Relaxed structures: Mo0.5W0.5Se2 on WSTe

In the stack, the two sheets are strained by up to about 3% to share a cell.

The stack (Mo6S13Se24Te13W19), relaxed in r2SCAN+rVV10:
75
Lattice="11.7712 0 0 -5.8851 10.1945 0 0 0 24.439" pbc="T T F"
S 6.791 0.261 6.968
S 3.622 1.045 6.967
S 0.453 1.832 6.966
S 9.055 2.614 6.968
S 5.886 3.398 6.966
S 2.716 4.183 6.968
S -0.453 4.967 6.968
S 8.151 5.751 6.968
S 4.98 6.535 6.967
S 1.811 7.319 6.968
S -1.357 8.103 6.967
S -4.526 8.887 6.966
S 4.073 9.671 6.966
W -0.001 0 8.47
W 8.602 0.784 8.474
W 5.433 1.569 8.475
W 2.263 2.353 8.473
W -0.906 3.137 8.474
W 7.697 3.921 8.474
W 4.528 4.704 8.474
W 1.358 5.489 8.475
W -1.809 6.274 8.474
W 6.792 7.057 8.472
W 3.622 7.841 8.473
W 0.454 8.626 8.474
W -2.715 9.411 8.472
Te 6.791 0.261 10.41
Te 3.619 1.048 10.407
Te 0.449 1.829 10.405
Te 9.054 2.612 10.409
Te 5.887 3.399 10.41
Te 2.716 4.182 10.41
Te -0.453 4.967 10.411
Te 8.153 5.753 10.407
Te 4.984 6.534 10.405
Te 1.812 7.317 10.409
Te -1.357 8.106 10.408
Te -4.527 8.889 10.4
Te 4.075 9.668 10.404
Se 4.238 0.171 14.144
Se 10.118 0.171 14.144
Se 1.297 1.873 14.146
Se 7.175 1.867 14.138
Se -1.649 3.571 14.142
Se 4.233 3.564 14.138
Se 1.29 5.265 14.137
Se 7.176 5.268 14.144
Se -1.654 6.96 14.14
Se 4.232 6.971 14.146
Se -4.596 8.66 14.147
Se 1.292 8.67 14.142
Mo 0.307 0.164 15.776
W 6.2 0.177 15.776
W 3.258 1.876 15.775
Mo 9.135 1.864 15.776
W 0.315 3.576 15.774
Mo 6.192 3.561 15.776
W -2.629 5.273 15.776
Mo 3.249 5.261 15.775
Mo 0.307 6.96 15.774
W 6.199 6.973 15.775
Mo -2.636 8.658 15.776
W 3.257 8.674 15.775
Se 4.235 0.173 17.406
Se 10.117 0.167 17.41
Se 1.293 1.872 17.407
Se 7.175 1.865 17.41
Se -1.65 3.572 17.406
Se 4.232 3.565 17.409
Se 1.289 5.264 17.409
Se 7.178 5.271 17.406
Se -1.654 6.962 17.41
Se 4.236 6.969 17.407
Se -4.596 8.662 17.41
Se 1.293 8.669 17.406
